Relaxed surfaces of MnUO4 (Pbcn)

Miller indices refer to the conventional cell with roughly a = 4.9 Å, b = 11.7 Å, c = 5.3 Å. A slab's termination, or an adsorbate's site, needn't be the most stable one. Unless it was free, the lattice is the bulk crystal's, which may come from another functional.

A (111) slab (16 Mn, 64 O and 16 U atoms, net moment 80 μB), relaxed in r2SCAN:
96
Lattice="7.1756 0 0 3.3194 12.2265 0 0 0 29.9787" pbc="T T F"
O 4.006 2.99 7.897
O 9.461 10.25 8.539
O 6.4 0.963 8.916
O 4.212 5.696 8.923
O 7.262 8.588 8.993
Mn 7.461 2.5 9.259
O 1.589 4.067 9.275
Mn 9.206 8.636 9.334
U 3.905 3.778 9.518
O 4.028 8.377 9.517
U 5.746 9.673 9.679
O 6.966 11.434 9.751
O 6.182 3.946 9.887
O 1.883 6.896 10.093
U 9.308 11.627 10.067
U 7.522 5.522 10.166
O 4.488 11.267 10.248
Mn 2.428 0.489 10.509
O 3.69 1.881 10.514
Mn 3.976 6.687 10.479
O 1.048 1.72 11.023
O 6.057 6.76 10.966
O 9.107 9.696 11.099
O 3.774 4.881 11.29
O 6.089 9.349 11.858
O 5.689 0.378 11.967
O 8.009 4.627 12.183
O 3.823 7.554 12.196
O 2.943 0.117 12.469
Mn 4.316 1.511 12.564
Mn 5.917 7.599 12.685
O 5.586 2.981 12.793
U 7.875 2.608 12.927
O 8.018 7.303 12.982
U 9.534 8.765 13.043
O 2.988 2.781 13.239
O 3.677 10.481 13.306
U 4.264 4.501 13.548
O 5.78 5.925 13.58
U 5.957 10.635 13.611
O 8.241 10.344 13.782
Mn 7.881 5.644 13.893
Mn 9.538 11.783 13.884
O 0.423 0.889 14.03
O 2.781 5.705 14.346
O 5.793 8.603 14.348
O 4.844 0.743 14.509
O 7.739 3.892 14.679
O 2.756 8.334 15.3
O 5.651 11.483 15.47
O 4.702 3.624 15.63
O 7.714 6.521 15.632
O 10.072 11.337 15.948
Mn 0.957 0.443 16.094
Mn 2.614 6.582 16.086
O 2.254 1.883 16.197
U 4.538 1.591 16.367
O 4.715 6.302 16.398
U 6.231 7.726 16.43
O 6.818 1.746 16.673
O 7.507 9.445 16.74
U 0.961 3.461 16.936
O 2.477 4.924 16.996
U 2.62 9.618 17.051
O 4.909 9.245 17.186
Mn 4.578 4.627 17.293
Mn 6.179 10.716 17.415
O 7.552 12.11 17.51
O 6.672 4.672 17.783
O 2.486 7.6 17.796
O 4.806 11.849 18.012
O 4.405 2.878 18.12
O 6.721 7.345 18.689
O 1.388 2.53 18.88
O 4.438 5.467 19.013
O 9.446 10.507 18.956
Mn 6.519 5.539 19.5
O 6.805 10.345 19.464
Mn 8.067 11.738 19.469
O 6.007 0.96 19.73
U 2.973 6.705 19.812
U 1.187 0.6 19.911
O 8.612 5.33 19.886
O 4.313 8.28 20.091
O 3.529 0.792 20.227
U 4.749 2.554 20.299
O 6.467 3.85 20.462
U 6.59 8.449 20.46
Mn 1.289 3.591 20.644
O 8.906 8.16 20.704
Mn 3.034 9.727 20.72
O 3.233 3.639 20.986
O 6.283 6.53 21.056
O 4.095 11.264 21.063
O 1.033 1.977 21.44
O 6.489 9.236 22.081

A (130) slab (16 Mn, 64 O and 16 U atoms, net moment 80 μB), relaxed in r2SCAN:
96
Lattice="5.2603 0 0 0 18.7364 0 0 0 28.3583" pbc="T T F"
O 3.146 6.79 8.029
O 4.744 16.158 8.029
O 2.953 1.572 8.617
O 4.937 10.941 8.617
O 0.316 8.141 9.046
O 2.314 17.509 9.046
Mn 3.972 3.136 9.118
Mn 3.919 12.504 9.118
O 4.916 4.938 9.351
O 2.974 14.306 9.351
U 1.449 0.584 9.481
U 1.181 9.952 9.481
U 3.93 6.882 9.643
U 3.96 16.251 9.643
O 0.535 2.527 9.725
O 2.095 11.895 9.725
Mn 1.203 4.23 10.246
Mn 1.428 13.599 10.246
O 3.038 8.831 10.252
O 4.853 18.199 10.252
O 1.983 5.951 10.663
O 0.647 15.319 10.663
O 2.866 3.444 10.809
O 5.024 12.812 10.809
O 2.156 0.515 11.472
O 4.608 7.145 11.534
O 0.474 9.884 11.472
O 3.282 16.513 11.534
Mn 3.9 8.957 11.994
Mn 3.991 18.325 11.994
O 0.354 4.379 12.148
O 2.276 13.748 12.148
O 4.734 1.295 12.364
O 3.156 10.663 12.364
U 3.81 3.147 12.69
U 1.253 6.234 12.695
U 4.08 12.516 12.69
U 1.377 15.602 12.695
O 2.113 8.11 12.852
O 0.517 17.479 12.852
Mn 1.304 0.464 13.17
Mn 1.326 9.832 13.17
O 3.082 5.034 13.411
O 4.809 14.402 13.411
O 2.013 2.2 13.663
O 4.753 8.82 13.728
O 0.618 11.569 13.663
O 3.137 18.188 13.728
O 0.507 6.103 14.63
O 2.123 15.471 14.63
O 4.643 3.354 14.695
O 3.248 12.722 14.695
O 0.452 0.521 14.947
O 2.179 9.889 14.947
Mn 3.934 5.091 15.188
Mn 3.956 14.459 15.188
O 3.147 6.812 15.507
O 4.743 16.181 15.507
U 1.18 2.407 15.668
U 4.007 8.689 15.664
U 1.45 11.775 15.668
U 3.883 18.057 15.664
O 2.104 4.259 15.994
O 0.526 13.628 15.994
O 2.984 1.175 16.211
O 4.907 10.543 16.211
Mn 1.36 5.966 16.364
Mn 1.27 15.334 16.364
O 0.652 7.777 16.824
O 1.978 17.146 16.824
O 4.787 5.039 16.886
O 3.104 14.407 16.886
O 0.236 2.111 17.549
O 2.394 11.479 17.549
O 3.278 8.972 17.695
O 4.613 18.34 17.695
Mn 3.833 1.324 18.113
O 2.222 6.092 18.107
Mn 4.058 10.692 18.113
O 0.408 15.46 18.107
O 3.165 3.028 18.633
O 4.725 12.396 18.633
U 1.33 8.04 18.716
U 1.3 17.409 18.716
U 4.079 4.971 18.877
U 3.812 14.339 18.877
O 2.286 0.617 19.007
O 0.344 9.985 19.007
Mn 1.342 2.419 19.24
Mn 1.289 11.787 19.24
O 4.944 6.782 19.312
O 2.946 16.15 19.312
O 0.323 3.982 19.741
O 2.307 13.35 19.741
O 2.114 8.133 20.329
O 0.516 17.501 20.329

A (010) slab (4 Mn, 16 O and 4 U atoms, net moment 20 μB), relaxed in r2SCAN:
24
Lattice="4.8804 0 0 0 5.2603 0 0 0 25.9724" pbc="T T F"
O 1.338 2.861 7.849
O 3.542 5.029 7.849
Mn 0 1.315 7.93
U 2.44 3.945 9.077
O 1.039 0.397 9.412
O 3.841 2.233 9.412
O 1.421 3.14 10.78
O 3.46 4.75 10.78
U 0 1.315 11.055
Mn 2.44 3.945 12.225
O 1.311 0.484 12.438
O 3.569 2.146 12.438
O 1.311 3.114 13.534
O 3.569 4.776 13.534
Mn 2.44 1.315 13.747
U 0 3.945 14.918
O 1.421 0.51 15.193
O 3.46 2.12 15.193
O 1.039 3.027 16.561
O 3.841 4.864 16.561
U 2.44 1.315 16.895
Mn 0 3.945 18.043
O 1.338 0.231 18.124
O 3.542 2.399 18.124

A (001) slab (8 Mn, 32 O and 8 U atoms, net moment 40 μB), relaxed in r2SCAN:
48
Lattice="4.8804 0 0 0 11.6914 0 0 0 24.9523" pbc="T T F"
O 0.932 2.261 7.779
O 1.38 5.277 7.768
O 1.509 8.107 7.779
O 1.06 11.123 7.768
Mn 0.029 0.796 8.556
U 0.108 3.919 8.574
Mn 2.412 6.642 8.556
U 2.332 9.765 8.574
O 3.814 2.224 9.315
O 3.632 5.334 9.278
O 3.507 8.07 9.315
O 3.689 11.179 9.278
O 1.086 0.595 10.362
O 1.417 3.679 10.412
O 1.354 6.441 10.362
O 1.023 9.524 10.412
U 2.461 1.948 11.152
Mn 2.485 5.103 11.159
U 4.859 7.794 11.152
Mn 4.835 10.949 11.159
O 3.536 3.661 11.935
O 3.784 9.507 11.935
O 3.751 0.57 11.995
O 3.57 6.416 11.995
O 1.096 2.185 13.017
O 1.31 5.275 12.958
O 1.344 8.03 13.017
O 1.13 11.121 12.958
Mn 0.045 0.743 13.793
U 0.021 3.897 13.8
Mn 2.395 6.589 13.793
U 2.419 9.743 13.8
O 3.857 2.167 14.54
O 3.463 8.013 14.54
O 3.526 5.25 14.59
O 3.794 11.096 14.59
O 1.373 3.621 15.638
O 1.067 9.467 15.638
O 1.191 0.512 15.674
O 1.249 6.358 15.674
U 2.549 1.926 16.378
Mn 2.469 5.049 16.396
U 4.772 7.772 16.378
Mn 4.852 10.895 16.396
O 3.82 0.569 17.184
O 3.372 3.584 17.174
O 3.501 6.414 17.184
O 3.949 9.43 17.174

A (140) slab (20 Mn, 80 O and 20 U atoms, net moment 100 μB), relaxed in r2SCAN:
120
Lattice="5.2603 0 0 0 22.7548 0 0 0 30.8442" pbc="T T F"
O 4.629 20.83 8.027
O 2.726 18.94 9.113
O 2.09 22.095 9.117
O 2.966 7.228 9.156
O 2.998 2.091 9.266
U 3.766 20.581 9.585
U 1.325 0.926 9.887
Mn 1.259 17.899 9.872
Mn 3.862 3.492 9.993
O 0.416 2.927 10.113
O 4.677 5.219 10.314
O 0.072 8.533 10.303
O 4.815 11.382 10.303
O 4.979 16.734 10.421
O 4.743 22.541 10.487
O 0.348 19.599 10.661
U 3.74 7.26 10.775
Mn 1.049 4.525 10.996
U 1.013 10.281 11.034
Mn 3.824 12.872 11.049
O 2.68 3.681 11.414
O 2.745 9.101 11.452
O 2.004 12.146 11.534
O 2.906 14.609 11.488
O 3.004 20.596 11.46
O 1.833 6.194 11.658
O 2.202 17.798 11.711
O 2.215 0.614 11.823
U 3.955 16.488 12.076
Mn 3.92 22.419 12.237
Mn 1.381 13.776 12.319
U 1.228 19.599 12.504
O 4.475 7.268 12.684
O 4.743 1.577 12.788
O 4.978 12.889 12.758
O 0.271 4.438 12.922
O 0.3 21.636 12.912
O 0.605 15.399 13.002
O 0.219 9.845 13.056
O 4.757 18.299 13.065
U 3.751 3.169 13.393
Mn 1.24 0.413 13.491
Mn 3.836 8.986 13.472
U 1.161 6.206 13.702
O 3.056 22.104 13.922
O 3.062 10.594 14.045
O 2.2 8.108 14.1
O 3.222 16.482 14.126
O 2.009 2.044 14.227
O 2.302 13.654 14.204
O 2.977 4.906 14.28
O 2.121 19.247 14.343
U 4.073 12.392 14.605
Mn 1.3 9.651 14.721
Mn 3.959 18.165 14.79
U 1.407 15.456 15.034
O 0.39 0.273 15.258
O 4.866 8.532 15.336
O 4.736 19.859 15.318
O 4.663 3.133 15.413
O 0.597 11.248 15.432
O 0.395 5.849 15.509
O 0.524 17.277 15.526
O 4.871 14.108 15.587
U 3.854 21.68 15.811
Mn 3.96 4.729 16.124
Mn 1.301 18.971 16.054
U 1.187 1.989 16.239
O 3.14 17.889 16.501
O 2.958 0.727 16.64
O 2.284 9.475 16.564
O 3.251 12.337 16.618
O 3.061 6.273 16.744
O 2.038 20.654 16.718
O 2.199 3.787 16.799
O 2.204 15.032 16.922
U 4.099 8.175 17.143
Mn 1.424 5.395 17.372
Mn 4.02 13.968 17.353
U 1.509 11.212 17.451
O 5.041 4.536 17.788
O 0.503 18.837 17.779
O 4.656 21.737 17.842
O 4.989 9.943 17.922
O 4.96 15.499 17.932
O 0.282 1.492 18.086
O 0.517 12.804 18.056
O 0.785 7.113 18.16
U 4.032 17.537 18.34
Mn 3.88 0.605 18.525
Mn 1.34 14.717 18.607
U 1.306 20.647 18.768
O 3.046 13.767 19.021
O 3.059 19.337 19.134
O 3.427 8.187 19.187
O 3.256 2.235 19.31
O 2.516 5.28 19.392
O 2.581 10.7 19.43
O 2.257 16.539 19.384
O 2.354 22.527 19.356
Mn 1.436 1.509 19.795
U 4.247 4.1 19.81
Mn 4.212 9.856 19.849
U 1.52 7.121 20.069
O 4.912 17.536 20.183
O 0.518 14.594 20.357
O 0.281 20.402 20.423
O 0.445 2.999 20.542
O 5.188 5.848 20.542
O 0.583 9.161 20.531
O 4.844 11.453 20.731
Mn 1.399 10.889 20.851
U 3.935 13.455 20.957
Mn 4.001 19.236 20.972
U 1.495 16.555 21.259
O 2.262 12.29 21.578
O 2.294 7.153 21.688
O 3.17 15.041 21.727
O 2.534 18.195 21.731
O 0.631 16.306 22.817

A (021) slab (12 Mn, 48 O and 12 U atoms, net moment 60 μB), relaxed in r2SCAN:
72
Lattice="4.8804 0 0 0 15.728 0 0 0 26.9733" pbc="T T F"
O 3.461 5.953 7.852
O 3.859 13.817 7.852
O 1.257 3.094 8.31
Mn 2.362 4.57 8.335
O 1.183 10.958 8.31
Mn 0.078 12.434 8.335
O 3.824 0.982 8.677
O 3.497 8.846 8.677
U 4.612 7.16 9.098
U 2.708 15.024 9.098
O 1.125 5.662 9.269
O 1.316 13.526 9.269
U 0.113 2.344 9.846
O 3.496 3.972 9.772
U 2.328 10.208 9.846
O 3.825 11.836 9.772
O 1.338 0.583 10.176
O 1.102 8.447 10.176
O 3.415 6.569 10.864
O 3.905 14.433 10.864
Mn 2.462 4.944 11.11
Mn 4.859 12.808 11.11
O 1.436 3.332 11.377
O 1.004 11.196 11.377
O 3.956 1.422 11.592
O 3.365 9.286 11.592
Mn 2.321 7.693 11.962
Mn 0.119 15.557 11.962
O 1.353 6.049 12.23
O 1.087 13.913 12.23
O 3.623 4.158 12.736
O 3.697 12.022 12.736
U 2.518 2.381 13.057
U 4.802 10.245 13.057
O 1.196 0.78 13.203
O 1.245 8.644 13.203
O 3.636 7.084 13.77
O 3.685 14.948 13.77
U 0.078 5.483 13.916
U 2.362 13.347 13.916
O 1.183 3.706 14.237
O 1.257 11.57 14.237
O 3.793 1.815 14.743
O 3.528 9.679 14.743
Mn 4.761 0.171 15.012
Mn 2.559 8.035 15.012
O 1.516 6.442 15.381
O 0.924 14.306 15.381
O 3.876 4.532 15.596
O 3.444 12.396 15.596
Mn 0.022 2.92 15.864
Mn 2.418 10.784 15.864
O 0.975 1.295 16.11
O 1.465 9.159 16.11
O 3.778 7.281 16.797
O 3.542 15.145 16.797
U 2.553 5.52 17.127
U 4.768 13.384 17.127
O 1.056 3.892 17.201
O 1.384 11.756 17.201
O 3.565 2.202 17.704
O 3.756 10.066 17.704
U 2.172 0.704 17.875
U 0.268 8.568 17.875
O 1.384 6.882 18.296
O 1.057 14.746 18.296
Mn 4.803 3.294 18.638
Mn 2.518 11.158 18.638
O 3.698 4.77 18.663
O 3.623 12.634 18.663
O 1.021 1.911 19.122
O 1.419 9.775 19.122

A (032) slab (20 Mn, 80 O and 20 U atoms, net moment 100 μB), relaxed in r2SCAN:
120
Lattice="4.8804 0 0 0 28.2097 0 0 0 28.5757" pbc="T T F"
O 3.64 1.616 8.165
O 1.249 26.788 8.189
Mn 0.059 0.172 8.286
O 3.435 9.28 8.756
O 1.227 6.411 9.002
Mn 2.333 7.879 9.137
O 3.809 4.334 9.263
U 2.641 2.606 9.576
U 2.354 26.016 9.628
O 3.688 27.426 9.621
O 1.17 0.983 9.767
O 1.11 14.337 9.8
O 1.455 24.287 9.76
O 3.44 12.041 9.879
O 3.688 17.158 9.987
U 4.579 10.375 10.125
Mn 4.824 15.704 10.124
O 1.1 8.882 10.184
U 0.085 5.585 10.499
O 3.461 7.185 10.536
O 1.345 3.774 10.733
O 3.47 24.99 11.087
Mn 0.083 0.317 11.218
O 3.932 1.907 11.225
U 2.267 13.306 11.212
O 1.282 21.84 11.174
Mn 2.355 23.359 11.233
O 3.72 14.797 11.325
O 3.752 19.776 11.343
O 1.075 26.848 11.271
O 1.048 11.576 11.383
O 1.105 16.554 11.488
U 2.574 18.121 11.453
O 3.407 9.651 11.839
Mn 2.44 8.022 11.951
O 1.425 6.402 12.114
O 3.945 4.538 12.171
Mn 0.116 2.95 12.447
O 3.536 22.657 12.507
O 1.203 1.388 12.613
U 0.088 21.082 12.624
O 3.872 27.689 12.624
O 1.299 24.185 12.822
U 0.008 25.806 12.833
O 3.356 12.265 12.891
Mn 4.871 15.775 12.938
O 1.213 19.213 12.91
O 1.032 14.153 12.981
O 3.768 17.298 12.961
Mn 2.351 10.64 13.084
O 1.352 9.001 13.175
O 3.635 7.127 13.535
U 2.532 5.355 13.738
O 1.17 3.807 13.775
U 2.422 0.659 14.119
O 3.718 2.284 14.122
O 3.949 20.042 14.242
Mn 2.513 23.45 14.234
O 3.561 25.03 14.211
O 1.395 26.961 14.236
O 3.835 14.922 14.34
Mn 0.073 18.433 14.342
O 1.509 21.841 14.334
O 1.121 16.853 14.365
O 1.278 11.389 14.454
U 4.862 13.015 14.457
U 0.092 8.319 14.838
O 3.61 9.866 14.801
O 1.194 6.546 15.04
O 3.792 4.673 15.401
Mn 4.791 3.034 15.491
O 1.328 24.586 15.614
Mn 2.43 26.108 15.638
O 3.472 27.73 15.595
O 0.916 1.409 15.685
U 2.449 16.078 15.742
O 3.653 22.67 15.665
O 3.739 17.698 15.754
O 3.643 12.285 15.963
O 1.432 14.194 15.952
U 2.528 20.801 15.951
Mn 2.556 10.723 16.129
O 1.096 19.226 16.068
O 1.505 9.136 16.405
O 3.865 7.271 16.461
Mn 0 5.651 16.624
O 0.967 4.022 16.737
U 0.133 23.762 17.123
O 3.546 25.329 17.088
O 3.488 2.097 17.193
O 1.312 22.107 17.233
O 3.515 15.035 17.304
Mn 4.795 18.524 17.342
O 1.279 27.086 17.251
U 4.707 0.367 17.363
O 1.492 11.767 17.351
Mn 2.523 13.357 17.358
O 3.723 20.043 17.402
O 1.03 16.893 17.489
O 3.786 9.899 17.843
O 1.021 6.488 18.039
U 2.526 8.088 18.076
O 3.54 4.791 18.391
U 2.139 3.298 18.451
Mn 2.384 26.179 18.451
O 1.248 24.725 18.589
O 0.999 1.633 18.697
O 3.61 12.691 18.809
O 3.895 17.596 18.815
O 3.55 27.546 18.776
U 4.794 15.867 18.947
U 0.201 11.067 19
O 1.247 14.457 18.955
O 1.369 9.34 19.312
Mn 4.773 5.795 19.439
O 3.667 7.262 19.574
O 0.994 4.393 19.82
Mn 2.499 13.502 20.29
O 1.2 12.058 20.41
O 3.689 15.095 20.387

A (031) slab (16 Mn, 64 O and 16 U atoms, net moment 80 μB), relaxed in r2SCAN:
96
Lattice="4.8804 0 0 0 19.6398 0 0 0 29.5734" pbc="T T F"
O 0.925 1.53 7.921
O 3.699 16.427 8.288
O 3.498 19.341 8.597
Mn 4.805 15.089 8.881
O 3.661 3.145 8.988
O 1.112 13.678 9.071
U 2.503 17.826 9.327
U 4.747 1.454 9.371
O 3.614 8.655 9.749
Mn 2.44 4.189 9.947
O 3.493 11.569 9.942
O 1.134 16.317 9.876
O 1.055 19.343 10.241
O 3.72 14.681 10.33
Mn 2.423 7.347 10.389
O 1.445 5.732 10.559
O 1.327 2.745 10.712
U 2.29 13.211 10.715
U 4.652 10.075 10.753
O 3.883 17.63 11.006
O 3.733 1.13 11.072
O 1.31 8.541 11.392
O 1.053 11.573 11.487
Mn 0.026 16.115 11.514
O 3.529 4.022 11.709
Mn 0.025 19.043 11.846
O 3.653 6.959 11.926
O 1.01 14.561 12.087
U 0.061 5.516 12.444
O 1.271 17.473 12.447
U 2.409 2.302 12.476
O 3.386 9.979 12.52
O 3.35 12.817 12.632
O 1.033 0.703 12.94
Mn 2.386 8.442 13.049
O 3.861 15.819 13.124
O 1.104 3.912 13.411
Mn 2.339 11.364 13.377
O 3.75 18.922 13.35
O 1.38 6.892 13.663
U 4.855 14.082 13.906
O 1.227 9.931 13.977
U 2.453 17.386 14.048
O 3.746 2.081 14.054
O 3.892 5.146 14.334
O 1.293 12.571 14.41
Mn 4.858 0.58 14.56
O 3.44 8.22 14.67
O 1.441 15.647 14.904
Mn 0.022 3.646 15.013
O 3.588 11.295 15.164
O 0.988 18.721 15.239
O 1.134 2.145 15.519
U 2.427 6.481 15.526
O 3.654 13.936 15.597
U 0.025 9.784 15.668
O 3.501 16.975 15.911
O 3.776 0.315 16.162
O 1.13 4.945 16.223
Mn 2.541 12.502 16.196
O 1.019 8.048 16.45
Mn 2.494 15.425 16.524
O 3.847 3.523 16.634
O 1.531 11.049 16.941
U 2.471 1.924 17.098
O 3.609 6.393 17.127
O 1.494 13.888 17.053
U 4.819 18.35 17.129
O 3.87 9.305 17.487
O 1.227 16.907 17.648
Mn 4.855 4.824 17.727
O 1.351 0.205 17.864
Mn 4.854 7.751 18.059
O 3.827 12.294 18.087
O 3.571 15.325 18.182
O 1.147 3.097 18.501
O 0.998 6.237 18.567
U 0.229 13.791 18.82
O 3.554 1.482 18.862
U 2.59 10.655 18.858
O 3.436 18.135 19.015
O 1.16 9.186 19.244
Mn 2.458 16.52 19.184
O 3.826 4.523 19.333
Mn 2.441 0.038 19.626
O 1.387 12.298 19.632
O 3.746 7.55 19.698
O 1.266 15.211 19.824
U 0.133 2.772 20.202
U 2.378 6.04 20.247
O 3.768 10.188 20.502
O 1.219 1.081 20.585
Mn 0.075 8.777 20.692
O 1.382 4.526 20.977
O 1.181 7.44 21.285
O 3.955 2.697 21.653

A (051) slab (20 Mn, 80 O and 20 U atoms, net moment 100 μB), relaxed in r2SCAN:
120
Lattice="4.8804 0 0 0 28.7828 0 0 0 28.9346" pbc="T T F"
O 0.881 0.152 7.922
O 3.645 2.001 8.688
O 1.432 16.93 8.97
O 3.414 27.349 9.013
O 3.511 24.408 9.246
U 4.71 0.448 9.36
Mn 2.385 3.313 9.367
O 3.54 18.806 9.691
O 1.106 4.778 9.864
O 3.798 15.404 10.044
U 2.375 26.008 9.979
Mn 4.676 23.267 10.108
O 3.763 12.454 10.219
O 1.331 1.896 10.439
U 2.481 17.252 10.403
Mn 4.74 20.089 10.405
O 0.817 21.756 10.65
O 0.961 27.693 10.587
O 3.856 6.705 10.676
O 0.941 24.588 10.866
U 0.003 14.051 10.968
O 3.474 3.572 11.094
Mn 2.632 11.294 11.096
O 3.77 0.436 11.207
U 0.041 5.216 11.441
Mn 2.636 8.058 11.378
O 0.993 18.803 11.442
O 1.657 9.752 11.594
O 1.375 15.76 11.629
O 3.485 23.205 11.711
O 3.652 26.124 11.666
O 1.464 12.623 11.832
U 2.404 2.014 12.205
O 3.448 17.26 12.237
O 3.653 20.316 12.176
Mn 4.815 27.832 12.189
O 1.489 6.771 12.399
Mn 4.736 24.848 12.504
O 3.629 14.172 12.644
U 2.197 21.947 12.552
O 1.057 3.832 12.705
O 3.828 11.222 12.656
O 1.083 0.612 13.106
O 3.712 8.324 13.124
O 1.043 26.492 13.068
Mn 2.439 15.884 13.236
O 3.911 5.296 13.305
U 4.816 18.81 13.277
U 0.249 9.958 13.508
Mn 2.551 12.879 13.472
O 0.831 23.508 13.475
O 3.706 28.058 13.729
O 3.745 2.208 13.776
O 1.231 20.59 13.839
O 1.368 14.536 14.07
O 3.644 24.971 14.148
O 1.307 17.475 14.179
Mn 0.024 3.941 14.33
U 2.547 6.827 14.285
O 1.596 11.527 14.424
O 3.284 22.063 14.51
Mn 4.856 0.866 14.605
U 2.333 26.763 14.649
O 1.237 8.618 14.786
O 3.574 16.115 14.755
O 3.512 19.053 14.865
O 3.65 12.999 15.095
O 1.136 2.599 15.159
O 1.175 5.531 15.205
U 4.632 23.631 15.427
O 4.049 10.082 15.46
Mn 2.329 20.711 15.463
O 0.97 28.294 15.63
U 0.065 14.78 15.658
Mn 2.441 17.706 15.699
O 3.797 4.195 15.829
O 1.168 25.265 15.811
O 3.838 7.097 15.866
O 3.824 0.975 16.229
O 1.252 19.417 16.291
O 1.053 22.368 16.278
Mn 0.145 8.741 16.431
U 2.683 11.642 16.383
O 3.391 26.819 16.535
U 2.477 2.792 16.73
Mn 0.065 5.757 16.746
O 1.433 16.33 16.698
O 1.228 13.274 16.759
O 3.416 20.967 17.103
O 1.396 10.385 17.224
O 1.228 7.466 17.268
O 3.505 17.83 17.306
O 3.223 23.838 17.34
O 3.888 14.786 17.493
U 4.839 28.374 17.493
Mn 2.244 25.532 17.557
O 1.111 4.371 17.727
O 1.406 1.235 17.841
Mn 2.249 22.296 17.839
U 4.878 19.539 17.967
O 3.939 9.001 18.069
O 3.919 5.897 18.348
O 4.064 11.833 18.285
O 1.024 26.884 18.258
O 3.55 2.91 18.495
Mn 0.14 13.5 18.529
U 2.4 16.337 18.531
O 1.117 21.136 18.716
Mn 0.205 10.323 18.827
O 1.082 18.185 18.89
U 2.505 7.582 18.955
O 3.774 0.029 19.07
O 1.34 14.784 19.244
Mn 2.496 1.493 19.567
U 0.17 4.358 19.575
O 1.37 9.182 19.689
O 1.467 6.24 19.921
O 3.448 16.66 19.965
O 1.236 2.806 20.246
O 4 4.654 21.013

A (012) slab (20 Mn, 80 O and 20 U atoms, net moment 100 μB), relaxed in r2SCAN:
120
Lattice="4.8804 0 0 0 23.9671 0 0 0 30.8849" pbc="T T F"
O 1.098 10.542 7.906
Mn 0.063 11.964 8.512
O 1.469 7.552 8.614
O 3.824 13.381 8.64
U 2.301 9.321 9.059
O 1.345 4.809 9.238
O 3.751 10.797 9.573
Mn 2.358 6.29 9.728
O 1.264 12.478 9.829
O 0.899 1.921 9.852
O 3.462 7.835 10.109
U 0.074 3.68 10.348
U 2.672 13.931 10.325
O 1.034 23.134 10.378
O 3.829 15.525 10.686
O 3.583 5.229 10.766
O 0.976 9.511 10.798
Mn 0.014 0.635 10.914
O 1.517 20.213 10.907
Mn 4.819 11.085 11.197
O 1.329 17.487 11.332
O 3.796 2.186 11.39
U 2.337 21.962 11.416
O 1.291 6.501 11.547
O 3.856 12.634 11.664
O 1.336 14.525 11.915
Mn 2.417 18.895 11.927
O 3.673 23.484 11.882
U 4.772 7.958 11.985
O 1.405 3.797 12.175
O 3.644 9.689 12.341
U 0.131 16.272 12.386
O 3.514 20.433 12.444
Mn 2.446 5.331 12.64
O 1.056 11.575 12.649
O 1.074 0.797 12.725
O 3.578 17.731 12.897
Mn 0.075 13.136 13.164
U 2.459 2.251 13.272
O 3.442 6.807 13.278
O 1.027 22.065 13.266
O 1.187 8.67 13.587
O 3.941 14.7 13.581
O 3.515 4.079 13.715
O 1.332 19.02 13.742
Mn 4.835 23.593 13.764
U 2.331 10.396 13.981
O 1.454 16.335 14.312
U 4.864 20.498 14.302
O 3.747 1.059 14.363
O 1.275 5.817 14.351
O 3.706 11.831 14.502
O 1.154 13.302 14.726
Mn 2.35 7.282 14.828
Mn 2.493 17.871 14.777
O 3.79 22.314 14.78
O 1.098 2.815 15.04
O 3.395 8.848 15.155
U 2.482 14.793 15.348
O 3.56 19.31 15.38
O 1.12 0.109 15.505
U 0.042 4.625 15.537
O 0.955 10.571 15.73
O 3.538 16.604 15.845
Mn 0.053 1.548 16.108
Mn 4.79 12.136 16.057
O 1.35 21.072 16.105
O 3.594 6.116 16.159
O 1.266 7.587 16.383
O 3.715 13.602 16.534
O 1.306 18.359 16.522
O 3.894 3.084 16.573
U 2.424 22.888 16.583
U 4.771 9.023 16.904
O 3.772 0.399 17.143
Mn 2.395 19.793 17.121
O 1.075 15.34 17.17
O 1.5 4.718 17.304
O 3.627 10.749 17.298
O 1.002 12.612 17.606
U 0.019 17.167 17.613
O 3.467 21.321 17.619
Mn 2.515 6.283 17.721
O 1.138 1.687 17.988
O 3.496 7.843 18.236
Mn 0.006 14.087 18.245
O 3.515 18.622 18.16
O 1.073 22.953 18.441
U 2.571 3.146 18.499
O 1.204 9.73 18.544
O 3.845 15.621 18.71
U 2.332 11.46 18.9
Mn 4.858 0.523 18.958
O 3.776 4.893 18.97
O 1.233 19.901 19.003
O 1.415 6.785 19.221
O 3.731 12.917 19.338
O 1.356 17.233 19.495
U 4.777 21.424 19.469
O 3.769 1.932 19.552
Mn 2.378 8.333 19.688
Mn 2.455 18.784 19.971
O 3.957 23.173 19.978
O 3.416 9.907 20.087
O 1.143 14.189 20.119
O 1.389 3.894 20.199
U 2.514 15.738 20.536
O 3.474 20.252 20.507
U 0.232 5.487 20.56
O 1.021 11.583 20.776
O 3.34 17.497 21.033
O 3.704 6.941 21.056
Mn 4.798 13.128 21.157
O 1.311 8.621 21.312
O 3.785 14.609 21.647
U 4.741 10.097 21.826
O 1.384 6.038 22.244
O 3.909 11.866 22.271
Mn 2.503 7.455 22.373
O 3.538 8.876 22.979
